Relaxed surfaces of Zn5S5NaI (Pca21)

Miller indices refer to the conventional cell with roughly a = 6.6 Å, b = 25.5 Å, c = 6.2 Å. A slab's termination, or an adsorbate's site, needn't be the most stable one. Unless it was free, the lattice is the bulk crystal's, which may come from another functional.

A (230) slab (16 I, 16 Na, 80 S and 80 Zn atoms), relaxed in r2SCAN+rVV10 with the first 69 atoms held:
192
Lattice="6.2527 0 0 0 54.6215 0 0 0 27.1038" pbc="T T F"
Zn 3.286 11.574 11.423
Zn 3.166 1.687 11.501
S 5.499 1.688 11.497
I 2.538 18.142 11.499
Zn 0.037 35.076 11.485
S 2.372 35.087 11.5
Na 5.682 18.018 11.633
Na 2.555 45.331 11.639
I 5.665 45.513 11.655
Zn 0.037 25.072 11.833
S 5.495 37.247 11.813
Zn 3.159 37.261 11.839
S 2.372 25.075 11.852
Zn 0.038 6.005 12.172
S 2.372 6.008 12.176
Zn 3.165 27.234 12.183
S 5.498 27.231 12.18
Zn 3.164 8.167 12.523
S 5.499 8.164 12.503
Zn 0.033 50.599 12.517
S 2.369 50.613 12.542
Na 2.555 15.221 12.722
I 2.538 42.348 12.701
Na 5.682 42.529 12.717
I 5.665 15.097 12.856
Zn 0.16 21.664 12.932
Zn 0.04 31.552 12.854
S 2.373 31.551 12.859
Zn 3.164 52.785 12.871
S 5.499 52.773 12.855
Zn 0.16 12.211 13.068
Zn 3.165 33.713 13.199
S 5.498 33.713 13.194
S 2.395 12.55 13.265
S 2.395 21.547 13.306
Zn 0.04 2.475 13.538
S 2.373 2.478 13.541
S 5.495 23.688 13.538
Zn 3.159 23.694 13.566
Zn 3.166 4.639 13.881
S 5.499 4.635 13.879
Zn 0.033 38.041 13.854
S 2.369 38.048 13.882
S 5.521 40.188 14.113
Zn 0.038 28.023 14.22
S 2.372 28.022 14.225
S 5.521 49.186 14.154
Zn 3.286 49.525 14.352
Zn 0.037 8.951 14.549
Zn 3.286 40.071 14.487
S 2.372 8.962 14.564
Zn 3.166 30.183 14.565
S 5.499 30.184 14.561
I 2.538 46.638 14.563
Na 2.555 19.206 14.703
I 5.665 19.387 14.719
Na 5.682 46.515 14.697
Zn 3.159 11.136 14.903
S 5.495 11.122 14.877
Zn 0.037 53.569 14.897
S 2.372 53.571 14.916
Zn 3.165 1.109 15.247
S 5.498 1.106 15.244
Zn 0.038 34.501 15.236
S 2.372 34.505 15.24
Zn 0.033 24.474 15.581
S 2.369 24.488 15.606
Zn 3.164 36.663 15.586
S 5.499 36.661 15.567
S 2.433 0.064 7.286
S 2.428 35.515 7.608
S 5.547 2.39 7.656
S 5.584 46.928 7.744
Zn 0.317 0.413 7.89
S 2.426 25.601 7.989
S 5.507 37.808 7.962
Zn 3.422 1.879 8.136
Zn 0.305 35.848 8.183
S 2.417 6.523 8.309
S 5.539 27.94 8.338
Zn 3.374 37.331 8.515
I 2.696 44.206 8.486
S 5.54 8.824 8.639
I 5.693 16.939 8.591
Zn 0.305 25.963 8.568
Na 5.866 44.317 8.646
S 2.44 51.152 8.633
Na 2.571 16.758 8.714
Zn 3.662 46.846 8.733
Zn 3.415 27.425 8.829
Zn 0.283 6.839 8.898
S 2.435 32.037 8.969
Zn 3.102 53.309 9.024
Zn 3.416 8.348 9.145
S 5.488 53.404 9.101
Zn 0.329 51.425 9.233
S 2.439 22.048 9.321
Zn 3.079 34.198 9.398
S 5.473 34.254 9.439
Zn 0.248 47.921 9.499
I 2.541 13.721 9.588
Zn 0.326 32.276 9.57
Zn 0.023 3.053 9.736
Na 5.686 14.071 9.693
Zn 3.084 24.228 9.732
S 2.375 3.061 9.799
S 5.48 24.313 9.757
I 5.757 41.206 9.848
Na 2.668 41.308 9.786
Zn 0.305 22.308 9.862
Zn 0.114 38.442 9.989
Zn 3.146 5.247 10.082
S 5.497 5.215 10.134
S 2.404 38.611 10.112
S 2.37 47.743 10.27
Zn 0.029 28.586 10.421
S 5.512 49.82 10.436
Zn 3.156 49.932 10.432
S 2.376 28.615 10.487
Zn 6.241 9.534 10.721
S 2.358 9.545 10.791
S 5.488 30.742 10.832
Zn 3.141 30.824 10.765
S 5.525 11.683 11.061
S 5.498 20.734 11.064
S 2.383 54.138 11.136
Zn 3.248 21.143 11.236
Zn 0.048 54.164 11.189
Na 5.612 16.376 15.723
I 2.488 16.278 15.767
S 2.362 5.423 15.913
Zn 3.175 26.644 15.907
S 5.511 26.669 15.949
I 5.707 43.58 15.918
Zn 0.013 5.35 15.977
Na 2.601 43.741 15.991
Zn 0.152 50.11 16.038
S 5.496 7.56 16.241
Zn 0.127 40.582 16.182
Zn 3.147 7.587 16.31
S 2.377 40.996 16.362
S 2.402 50.046 16.363
S 2.364 30.991 16.588
S 5.49 52.172 16.619
Zn 0.017 30.91 16.655
Zn 3.122 52.194 16.695
S 5.502 33.12 16.931
Zn 0.017 11.838 16.987
S 2.376 11.891 16.997
Zn 3.156 33.148 16.997
Zn 3.455 3.886 17.173
S 5.462 14.002 17.16
S 2.355 1.902 17.308
Zn 6.217 1.968 17.348
S 5.533 23.133 17.314
Zn 3.242 23.301 17.436
Na 5.793 20.437 17.637
I 2.628 20.54 17.569
Zn 3.436 39.419 17.56
S 2.356 37.417 17.666
Zn 6.212 37.502 17.688
Na 2.576 47.665 17.719
S 5.565 4.127 17.774
Zn 3.46 29.456 17.848
I 5.68 48 17.85
Zn 0.277 8.718 17.923
Zn 3.347 13.78 17.947
S 2.358 27.479 17.966
Zn 6.221 27.553 18.05
S 5.57 39.683 18.1
Zn 3.396 10.198 18.168
Zn 0.292 53.392 18.248
S 2.404 8.21 18.403
Zn 3.432 0.262 18.511
S 5.565 29.712 18.462
Zn 0.29 34.306 18.59
Zn 0.513 14.922 18.678
Na 5.727 44.958 18.719
S 5.53 10.543 18.752
Na 2.723 17.431 18.775
S 2.413 52.915 18.768
I 5.802 17.539 18.93
Zn 0.252 24.415 18.91
Zn 3.434 35.765 18.853
I 2.597 44.833 18.936
S 5.557 0.593 19.089
S 2.413 33.79 19.082
Zn 3.439 25.898 19.237
S 5.554 36.13 19.432
S 2.386 23.937 19.461
S 2.431 14.818 19.673
S 5.559 26.226 19.828

A (112) slab (16 I, 16 Na, 80 S and 80 Zn atoms), relaxed in r2SCAN+rVV10 with the first 73 atoms held:
192
Lattice="14.5531 0 0 -5.9334 25.6262 0 0 0 26.1502" pbc="T T F"
S 4.556 4.017 10.993
Zn 5.891 5.92 11.025
Na 9.435 15.493 11.074
I 2.078 15.657 11.075
Zn 3.162 18.443 11.08
S 6.885 23.947 11.152
Zn 12.155 7.871 11.288
Zn 9.189 20.147 11.348
S 4.555 0.256 11.411
Zn 5.887 2.163 11.447
I 9.505 12.34 11.37
Na 2.164 12.508 11.402
S 9.839 7.892 11.514
S 6.873 20.176 11.573
Zn 12.169 4.094 11.707
S 1.682 9.843 11.749
S -1.37 22.117 11.824
S 9.852 4.121 11.93
Zn -0.047 24.028 11.862
Zn 12.169 0.332 12.126
S 1.597 6.053 12.185
Zn 2.928 7.974 12.211
S -1.285 18.324 12.23
S 9.853 0.36 12.347
Zn -0.039 20.249 12.27
I 6.539 15.804 12.406
Na -0.803 15.648 12.474
Zn 6.23 22.202 12.542
S 1.588 2.289 12.606
Zn 2.92 4.198 12.64
Zn 9.064 9.703 12.707
S 6.812 9.956 12.764
I -0.889 12.504 12.844
Na 6.468 12.664 12.807
S 3.911 22.222 12.768
Zn 9.196 6.128 12.903
S -4.344 24.154 13.022
Zn 2.921 0.436 13.058
S 6.878 6.158 13.128
Zn 6.097 18.67 13.133
S 3.846 18.437 13.244
Zn 9.203 2.371 13.32
S -1.368 8.098 13.373
S -4.335 20.382 13.432
S 6.886 2.393 13.542
Zn 0.196 9.787 13.46
Zn -3.009 22.304 13.47
Zn 3.269 24.235 13.735
S 13.175 4.328 13.799
Zn -0.042 6.231 13.831
Na 3.501 15.804 13.88
I 10.698 15.968 13.881
Zn -2.771 18.754 13.886
S 0.952 24.258 13.958
Zn 6.222 8.182 14.094
S 13.175 0.567 14.217
I 3.572 12.651 14.176
Na 10.783 12.819 14.208
Zn 3.255 20.458 14.154
Zn -0.046 2.474 14.252
S 3.906 8.203 14.32
S 0.939 20.487 14.379
Zn 6.235 4.405 14.513
S 10.301 10.154 14.555
S 7.25 22.428 14.63
S 3.918 4.432 14.736
Zn 8.573 24.339 14.668
Zn 6.236 0.643 14.932
S 10.216 6.364 14.991
Zn 11.548 8.285 15.017
S 7.335 18.635 15.035
Zn 8.581 20.56 15.076
S 3.92 0.671 15.153
S 1.2 18.006 7.179
S 7.602 23.607 7.323
S 10.375 7.309 7.55
S 7.516 19.681 7.677
S 4.071 1.769 7.752
S 10.404 3.622 8.085
Zn 3.096 18.243 8.091
Zn 8.366 21.764 8.122
I 7.983 15.505 8.178
S -1.885 23.596 8.164
Na 0.621 15.455 8.251
S 4.538 25.512 8.436
Zn 6.047 1.946 8.498
S 1.034 7.675 8.533
I 0.791 12.046 8.545
Zn 11.366 5.546 8.58
Zn 11.621 8.692 8.556
S -1.865 19.826 8.632
S 7.637 9.561 8.75
Na 7.848 12.234 8.704
Zn 8.583 18.115 8.759
Zn 0.299 19.33 8.754
Zn 5.968 23.677 8.832
S 4.524 21.778 8.85
Zn 0.086 23.629 8.92
Zn 11.414 1.819 8.993
S 1.124 3.855 9.001
Zn 3.26 3.334 9.194
S 7.396 5.717 9.309
Zn 8.667 7.633 9.292
Zn 3.033 7.782 9.251
Zn 5.952 20.098 9.349
Zn -2.53 25.582 9.26
S 1.179 0.089 9.453
I -2.144 15.546 9.49
S 4.732 18.017 9.457
Na 5.224 15.313 9.707
Zn -2.428 21.83 9.665
Zn 8.866 4.059 9.768
Zn 0.479 9.557 9.8
S 7.648 1.974 9.918
Zn 0.619 5.818 10.027
S -1.83 9.767 10.042
I 4.991 12.226 9.974
Na -2.047 12.526 10.015
S -4.719 21.89 9.985
Zn 9.085 0.038 10.168
S 12.822 5.877 10.321
Zn -2.506 18.444 10.301
S 1.705 23.794 10.318
Zn 0.618 2.058 10.412
S 4.671 7.9 10.628
Zn 6.394 9.664 10.553
S 9.814 18.084 10.601
S 1.574 20.029 10.578
Zn 3.143 21.862 10.588
S 12.835 2.104 10.764
Zn -5.392 23.991 10.782
I 0.601 16.163 15.219
S 10.31 2.587 15.337
Zn 0.372 22.495 15.4
Zn 11.571 4.56 15.525
S 0.925 10.294 15.554
Na 7.991 16.027 15.63
S -1.982 22.509 15.592
Zn 3.218 10.02 15.654
I 7.659 12.843 15.675
S 4.386 24.45 15.747
Zn 3.352 6.479 15.77
S 0.983 6.459 15.941
Na 0.835 13.049 15.965
S -2.07 18.744 16.043
Zn 0.211 18.956 16.029
Zn -3.036 24.444 15.982
Zn 11.673 0.758 16.068
Zn 3.194 2.71 16.119
S 7.282 8.407 16.134
Zn 5.458 18.853 16.21
Zn 8.744 10.22 16.315
S 4.227 20.718 16.269
S 0.92 2.674 16.392
Zn 0.04 8.466 16.432
Zn 8.475 2.804 16.53
Zn -3.055 20.699 16.508
Zn 5.754 22.606 16.459
S 7.224 4.653 16.623
Zn -0.085 4.673 16.849
Zn 8.695 6.666 16.821
Na -2.556 16.145 16.816
I 4.82 16.431 16.874
S -5.064 24.531 16.881
S 7.435 0.797 17.029
I -2.128 12.822 17.023
Zn 2.6 24.218 16.983
S 12.489 8.509 17.21
Na 4.755 12.983 17.212
S 9.443 20.644 17.259
Zn 14.321 0.875 17.369
Zn 5.388 8.563 17.375
Zn 2.285 20.724 17.485
S 4.21 10.395 17.592
Zn 11.386 10.456 17.648
S 1.151 22.72 17.591
S 12.438 4.649 17.661
Zn 5.248 4.804 17.741
Zn 8.406 22.562 17.761
Zn 5.668 1.67 17.877
S 4.159 6.705 17.915
S 12.336 1.059 18.148
Zn 11.399 6.593 18.115
S 1.1 18.994 18.081
Na 2.021 16.504 18.188
S 4.04 2.935 18.349
I 9.397 16.195 18.306
S 9.369 10.573 18.445
Na 9.435 13.25 18.39
I 2.111 13.603 18.633
S 6.407 22.729 18.557
S 9.392 6.653 18.906

A (102) slab (16 I, 16 Na, 80 S and 80 Zn atoms), relaxed in r2SCAN+rVV10 with the first 72 atoms held:
192
Lattice="14.5531 0 0 0 25.4703 0 0 0 25.8237" pbc="T T F"
Zn 3.549 2.838 11.071
Zn 3.536 6.638 11.071
Zn 3.543 20.743 11.073
Zn 3.55 24.523 11.073
S 1.232 2.84 11.295
S 1.219 6.634 11.298
Zn 3.411 17.168 11.271
S 1.225 20.738 11.3
S 1.233 24.526 11.296
S 1.159 16.923 11.356
I 0.886 11.071 11.645
S 7.615 8.547 11.747
Na 8.097 11.234 11.695
Na 0.815 14.236 11.697
I 8.011 14.4 11.716
S 7.522 0.945 11.766
S 7.53 4.732 11.762
S 7.532 18.836 11.757
S 7.522 22.631 11.765
Zn 8.853 2.838 12.01
Zn 8.861 6.638 11.999
Zn 9.096 17.168 12.029
Zn 8.858 20.743 12.006
Zn 8.854 24.523 12.011
Zn 0.583 0.947 12.484
Zn 0.577 4.727 12.484
Zn 0.569 18.832 12.483
Zn 0.582 22.633 12.483
S 12.82 0.945 12.708
S 12.811 4.732 12.711
Zn 0.444 8.302 12.683
S 12.806 18.836 12.709
S 12.818 22.631 12.707
S 12.746 8.547 12.768
I 5.045 11.071 13.128
Na 12.401 11.234 13.109
Na 5.13 14.236 13.106
I 12.472 14.4 13.056
S 4.556 2.84 13.176
S 4.565 6.634 13.168
S 4.648 16.923 13.158
S 4.563 20.738 13.173
S 4.555 24.526 13.178
Zn 5.887 0.947 13.423
Zn 5.891 4.727 13.418
Zn 6.129 8.302 13.441
Zn 5.895 18.832 13.411
Zn 5.886 22.633 13.421
Zn 12.169 2.838 13.894
Zn 12.155 6.638 13.894
Zn 12.163 20.743 13.896
Zn 12.169 24.523 13.896
S 9.852 2.84 14.119
S 9.839 6.634 14.121
Zn 12.031 17.168 14.095
S 9.844 20.738 14.123
S 9.853 24.526 14.119
S 9.779 16.923 14.179
I 9.505 11.071 14.468
Na 2.164 11.234 14.518
Na 9.435 14.236 14.52
I 2.078 14.4 14.539
S 1.588 0.945 14.589
S 1.597 4.732 14.585
S 1.682 8.547 14.57
S 1.599 18.836 14.58
S 1.589 22.631 14.588
Zn 2.92 2.838 14.833
Zn 2.928 6.638 14.822
Zn 2.925 20.743 14.829
Zn 2.921 24.523 14.834
Zn 3.162 17.168 14.852
I 2.46 10.864 7.322
S 1.858 2.862 7.414
S 1.86 6.672 7.366
I 9.711 14.35 7.37
S 1.888 20.752 7.415
S 1.866 24.54 7.421
S 2.02 16.906 7.455
Na 9.585 11.377 7.628
Na 2.197 14.286 7.583
Zn 2.728 4.763 8.148
Zn 2.836 18.847 8.067
Zn 2.741 0.965 8.16
S 7.092 17.086 8.172
Zn 2.753 22.645 8.163
S 7.043 2.881 8.278
S 7.015 6.71 8.291
Zn 2.879 8.399 8.25
S 7.032 20.779 8.286
S 7.045 24.558 8.277
S 13.431 8.521 8.673
I 6.786 10.996 8.703
S 13.455 0.937 8.764
S 13.463 4.725 8.768
Na 14.211 11.06 8.794
I 13.982 14.143 8.83
Na 6.729 14.432 8.757
Zn 9.106 16.648 8.778
S 13.475 18.787 8.771
S 13.461 22.608 8.766
Zn 9.028 2.869 9.021
Zn 0.136 6.659 9.015
Zn 9.016 20.649 9.015
Zn 0.19 20.711 9.043
Zn 9.03 24.513 9.016
Zn 0.176 2.83 9.069
Zn 9 6.736 9.06
Zn 0.562 17.258 9.123
Zn 0.178 24.508 9.062
Zn 6.527 18.777 9.546
Zn 6.5 0.968 9.584
Zn 6.49 4.768 9.59
Zn 6.504 22.635 9.579
Zn 6.375 8.371 9.808
S 4.226 0.954 9.927
S 4.208 4.748 9.92
S 4.235 18.846 9.936
S 4.228 22.642 9.935
S 4.136 8.606 10.088
Na 3.735 11.297 10.226
Na 11.235 14.207 10.178
I 3.932 14.398 10.196
I 10.921 11.05 10.297
S 10.616 2.838 10.446
S 10.622 6.666 10.442
S 10.617 16.885 10.372
S 10.617 20.686 10.439
S 10.614 24.5 10.447
Zn 12.113 0.927 10.514
Zn 12.101 4.756 10.51
Zn 12.071 18.705 10.494
Zn 12.103 22.57 10.508
Zn 12.344 8.429 10.554
Zn 9.363 0.947 15.397
Zn 9.367 4.735 15.397
Zn 9.343 18.83 15.382
Zn 9.355 22.628 15.393
S 6.948 0.93 15.534
S 6.944 4.725 15.536
S 6.961 18.823 15.527
S 6.944 22.599 15.537
Zn 9.174 8.258 15.646
S 6.886 8.549 15.577
I 13.798 11.249 15.833
S 13.227 2.814 15.934
Na 6.633 11.23 15.854
S 13.299 16.89 15.931
S 13.212 20.668 15.948
S 13.217 24.478 15.941
S 13.195 6.644 15.953
Na 13.609 14.236 15.99
I 6.653 14.495 16.007
Zn 5.945 2.827 16.22
Zn 5.971 6.644 16.237
Zn 5.88 16.997 16.219
Zn 5.91 20.699 16.217
Zn 5.939 24.493 16.216
Zn 14.54 0.91 16.435
Zn 14.529 4.722 16.419
Zn 0.192 8.315 16.374
Zn 14.535 22.579 16.435
Zn 0.016 18.793 16.458
S 3.876 2.934 17.032
S 3.884 6.745 17.037
S 3.854 20.781 17.041
S 3.876 24.599 17.034
S 3.845 16.94 17.055
Zn 11.417 17.022 17.108
Zn 11.339 2.809 17.165
Zn 11.309 6.648 17.235
Zn 11.318 20.687 17.166
Zn 11.328 24.482 17.167
Na 11.227 10.914 17.315
Na 3.566 14.192 17.278
I 3.994 11.063 17.368
S 10.154 0.912 17.537
S 10.167 4.698 17.532
I 10.699 14.485 17.522
S 10.141 22.584 17.539
S 10.139 8.498 17.621
S 10.119 18.778 17.557
Zn 2.689 1.088 17.726
Zn 2.692 4.874 17.714
Zn 2.761 8.679 17.687
Zn 2.71 18.9 17.745
Zn 2.678 22.769 17.729
S 0.761 8.809 18.448
S 0.743 0.783 18.517
S 0.725 4.767 18.508
S 0.776 18.406 18.516
S 0.749 22.325 18.501
